Relaxed structures: F-43m SiGe(110) on Ia-3 Y2O3(110)

4 cells of SiGe(110) on 1 of Y2O3(110), with [1-11] along [1-1-1]; the film is strained by −4.3% and −4.3% in the plane and +3.1% along its normal. The learned potential PET-MAD placed the film on the substrate, for up to three pairs of terminations. DFT then relaxed up to 6 Å on each side of the interface, with the rest of the substrate held and the rest of the film rigid, and the same atoms of each slab alone.

The strained slab of F-43m SiGe(110) alone (Ge48H8Si48), relaxed in r2SCAN+rVV10:
104
Lattice="9.167 0 0 -3.0557 8.6428 0 0 0 38.4" pbc="T T F"
Ge 0.488 0.659 7.339
Ge 6.599 2.82 7.338
Ge 3.544 4.981 7.339
Ge 0.488 7.141 7.337
Si 7.43 0.755 8.162
Si 4.375 2.916 8.163
Si 1.32 5.076 8.162
Si -1.736 7.237 8.162
Si 1.017 1.401 9.644
Si 7.128 3.562 9.643
Si 4.073 5.723 9.643
Si 1.017 7.883 9.643
Ge 3.368 1.485 9.755
Ge 0.312 3.646 9.755
Ge 6.424 5.807 9.755
Ge 3.368 7.967 9.754
Ge 0.317 0.413 11.718
Ge 6.429 2.574 11.717
Ge 3.374 4.734 11.717
Ge 0.318 6.895 11.717
Si 7.15 0.353 11.777
Si 4.095 2.513 11.778
Si 1.039 4.674 11.778
Si -2.016 6.835 11.778
Si 1.032 1.423 13.764
Ge 3.36 1.475 13.764
Ge 0.304 3.636 13.764
Si 7.143 3.583 13.764
Si 4.087 5.744 13.764
Ge 6.415 5.797 13.764
Si 1.032 7.904 13.764
Ge 3.36 7.957 13.764
Si 7.143 0.342 15.781
Ge 0.304 0.395 15.781
Si 4.087 2.503 15.781
Ge 6.415 2.556 15.781
Si 1.032 4.663 15.781
Ge 3.36 4.716 15.781
Si -2.024 6.824 15.781
Ge 0.304 6.877 15.781
Si 1.032 1.423 17.798
Ge 3.36 1.475 17.798
Ge 0.304 3.636 17.798
Si 7.143 3.583 17.798
Si 4.087 5.744 17.798
Ge 6.415 5.797 17.798
Si 1.032 7.904 17.798
Ge 3.36 7.957 17.798
Si 7.143 0.342 19.814
Ge 0.304 0.395 19.815
Si 4.087 2.503 19.814
Ge 6.415 2.556 19.815
Si 1.032 4.663 19.814
Ge 3.36 4.716 19.815
Si -2.024 6.824 19.814
Ge 0.304 6.877 19.815
Si 1.032 1.423 21.831
Ge 3.36 1.475 21.831
Ge 0.304 3.636 21.831
Si 7.143 3.583 21.831
Si 4.087 5.744 21.831
Ge 6.415 5.797 21.831
Si 1.032 7.904 21.831
Ge 3.36 7.957 21.831
Si 7.143 0.342 23.848
Ge 0.304 0.395 23.848
Si 4.087 2.503 23.848
Ge 6.415 2.556 23.848
Si 1.032 4.663 23.848
Ge 3.36 4.716 23.848
Si -2.024 6.824 23.848
Ge 0.304 6.877 23.848
Si 1.033 1.424 25.86
Ge 3.362 1.474 25.858
Ge 0.306 3.635 25.858
Si 7.144 3.584 25.86
Si 4.089 5.745 25.86
Ge 6.418 5.796 25.858
Si 1.033 7.906 25.86
Ge 3.362 7.957 25.858
Si 7.142 0.336 27.874
Ge 0.311 0.397 27.871
Si 4.086 2.497 27.874
Ge 6.422 2.558 27.871
Si 1.031 4.657 27.874
Ge 3.366 4.719 27.871
Si -2.025 6.818 27.874
Ge 0.311 6.879 27.871
Si 1.03 1.421 29.886
Ge 3.356 1.469 29.877
Ge 0.3 3.63 29.877
Si 7.141 3.582 29.886
Si 4.086 5.742 29.886
Ge 6.411 5.79 29.877
Si 1.03 7.903 29.886
Ge 3.356 7.951 29.877
H 0.478 0.644 31.033
H 6.589 2.805 31.033
H 3.534 4.966 31.033
H 0.478 7.126 31.033
H 6.967 0.097 31.072
H 3.912 2.257 31.072
H 0.856 4.418 31.072
H -2.2 6.579 31.072

The interface (Ge48H8O60Si48Y40), relaxed in r2SCAN+rVV10:
204
Lattice="9.167 0 0 -3.0557 8.6428 0 0 0 56" pbc="T T F"
O 3.828 2.338 6.843
O 0.858 4.26 6.78
Y 4.315 0.217 6.969
O 6.652 5.924 6.999
O 2.449 6.985 7.041
Y 1.542 2.227 7.148
Y 4.61 6.529 7.176
Y -1.24 4.171 7.323
O 2.268 0.02 7.388
O -0.659 1.963 7.351
Y 1.724 5.346 8.49
O 5.252 7.834 8.724
O 5.252 0.819 8.789
O 4.039 5.229 8.767
Y -1.715 7.266 8.8
Y 4.409 2.998 8.879
O 6.603 3.384 9.021
O -0.465 5.402 9.023
Y 7.477 1.26 9.127
O 2.087 3.108 9.066
O -0.732 8.544 10.436
O 2.057 6.441 10.511
Y 4.379 6.633 10.557
O -0.462 2.312 10.703
Y 4.58 0.002 10.789
Y -1.515 4.332 10.775
O 6.586 6.342 10.838
Y 1.736 2.026 11.006
O 4.054 2.213 11.007
O 6.852 0.077 11.099
Y -1.329 7.422 12.396
O 6.584 3.242 12.476
O 4.05 5.587 12.484
Y 7.838 1.361 12.639
O -0.473 5.26 12.557
Y 1.726 5.683 12.639
O 2.061 3.468 12.722
O 0.862 0.806 12.803
O 0.861 7.841 12.795
Y 4.385 3.381 12.883
O 3.917 8.638 14.191
Y 7.441 4.462 14.267
O -2.329 6.713 14.273
O 3.783 1.839 14.429
Y 1.528 2.161 14.511
Y 4.583 6.482 14.511
O -0.727 2.482 14.592
O 2.329 6.251 14.748
O 5.25 4.326 14.83
Y 1.726 8.502 14.754
Y 7.838 0.94 16.139
O 2.194 3.515 16.218
O -0.862 5.123 16.226
O 0.994 0.853 16.299
Y 4.385 2.96 16.382
Y -1.726 7.282 16.382
O 5.638 1.08 16.546
O 5.117 7.377 16.537
O 0.473 7.704 16.464
Y 1.329 5.542 16.625
O 5.385 4.231 17.934
O 8.173 2.119 18.015
Y 1.329 2.301 18.01
O 2.583 6.624 18.172
Y 4.583 0 18.253
O 3.529 2.018 18.334
Y -1.528 4.321 18.253
Y 4.782 6.342 18.496
O -2.061 6.524 18.491
O 0.727 4.412 18.572
Y 4.775 3.094 19.947
O 1.005 1.264 19.978
O 0.46 7.582 19.986
O 5.618 0.934 20.071
Y 7.823 1.341 20.097
Y 1.707 5.679 20.122
O 7.016 3.525 20.242
O 3.892 5.147 20.246
O 5.115 7.782 20.185
Y -1.752 7.703 20.36
O 3.658 2.291 21.728
O 0.791 4.305 21.722
Y 4.313 0.152 21.778
Y 1.486 2.126 22.037
O 6.796 6.171 21.959
Y 4.512 6.448 21.983
O 2.291 6.886 22.058
O 8.501 1.703 22.21
Y -1.433 4.138 22.224
O -0.926 8.573 22.344
O 6.271 2.865 23.004
O 3.769 4.908 23.155
Y 1.717 5.293 23.567
Y 7.263 1.128 23.873
Y 4.349 3.029 23.884
Y -1.791 7.264 23.856
O 5.048 0.795 24.121
O 5.181 7.677 24.133
O 2.027 3.11 24.194
O -0.592 5.417 24.246
Ge 5.677 4.829 25.737
Si 4.79 6.999 25.746
Si 4.705 0.328 25.754
Ge 2.394 0.372 25.827
Si 1.697 2.581 25.798
Si -1.145 4.851 25.816
Ge 2.469 6.823 25.848
Ge -0.602 2.604 25.877
Ge 5.566 1.599 27.679
Ge 2.596 3.751 27.728
Si 4.945 3.862 27.785
Ge -0.445 5.941 27.815
Ge 5.596 8.08 27.753
Si 7.891 1.633 27.892
Si 1.873 5.957 27.924
Si -1.246 8.127 27.904
Si 4.887 0.598 29.775
Ge -0.478 2.691 29.846
Si 1.858 2.738 29.784
Ge 5.617 4.835 29.833
Si -1.223 4.891 29.811
Si 4.902 7.051 29.802
Ge 2.568 0.531 29.861
Ge 2.587 7.037 29.873
Ge 5.619 1.6 31.829
Si 7.948 1.652 31.829
Ge 2.563 3.761 31.829
Si 4.893 3.813 31.829
Ge -0.493 5.922 31.829
Si 1.837 5.974 31.829
Si -1.219 8.134 31.829
Ge 5.619 8.082 31.829
Ge 2.563 0.52 33.846
Si 4.893 0.572 33.846
Ge -0.493 2.681 33.846
Si 1.837 2.733 33.846
Ge 5.619 4.841 33.846
Si -1.219 4.893 33.846
Ge 2.563 7.002 33.846
Si 4.893 7.054 33.846
Ge 5.619 1.6 35.863
Si 7.948 1.652 35.862
Ge 2.563 3.761 35.863
Si 4.893 3.813 35.862
Ge -0.493 5.922 35.863
Si 1.837 5.974 35.862
Si -1.219 8.134 35.862
Ge 5.619 8.082 35.863
Ge 2.563 0.52 37.88
Si 4.893 0.572 37.879
Ge -0.493 2.681 37.88
Si 1.837 2.733 37.879
Ge 5.619 4.841 37.88
Si -1.219 4.893 37.879
Ge 2.563 7.002 37.88
Si 4.893 7.054 37.879
Ge 5.619 1.6 39.896
Si 7.948 1.652 39.896
Ge 2.563 3.761 39.896
Si 4.893 3.813 39.896
Ge -0.493 5.922 39.896
Si 1.837 5.974 39.896
Si -1.219 8.134 39.896
Ge 5.619 8.082 39.896
Ge 2.563 0.52 41.913
Si 4.893 0.572 41.913
Ge -0.493 2.681 41.913
Si 1.837 2.733 41.913
Ge 5.619 4.841 41.913
Si -1.219 4.893 41.913
Ge 2.563 7.002 41.913
Si 4.893 7.054 41.913
Ge 5.62 1.599 43.923
Si 7.948 1.65 43.925
Ge 2.565 3.759 43.923
Si 4.892 3.811 43.925
Ge -0.491 5.92 43.923
Si 1.836 5.972 43.925
Si -1.219 8.132 43.925
Ge 5.62 8.081 43.923
Ge 2.563 0.513 45.936
Si 4.898 0.575 45.939
Ge -0.493 2.674 45.936
Si 1.842 2.736 45.939
Ge 5.619 4.834 45.936
Si -1.214 4.896 45.939
Ge 2.563 6.995 45.936
Si 4.898 7.057 45.939
Ge 5.623 1.606 47.942
Ge 2.568 3.767 47.942
Ge -0.488 5.928 47.942
Ge 5.623 8.088 47.942
Si 7.949 1.654 47.951
Si 4.894 3.815 47.951
Si 1.838 5.976 47.951
Si -1.218 8.136 47.951
H 2.386 0.273 49.098
H 5.065 0.82 49.137
H -0.67 2.434 49.098
H 2.01 2.98 49.137
H 5.442 4.594 49.098
H -1.046 5.141 49.137
H 2.386 6.755 49.098
H 5.065 7.301 49.137
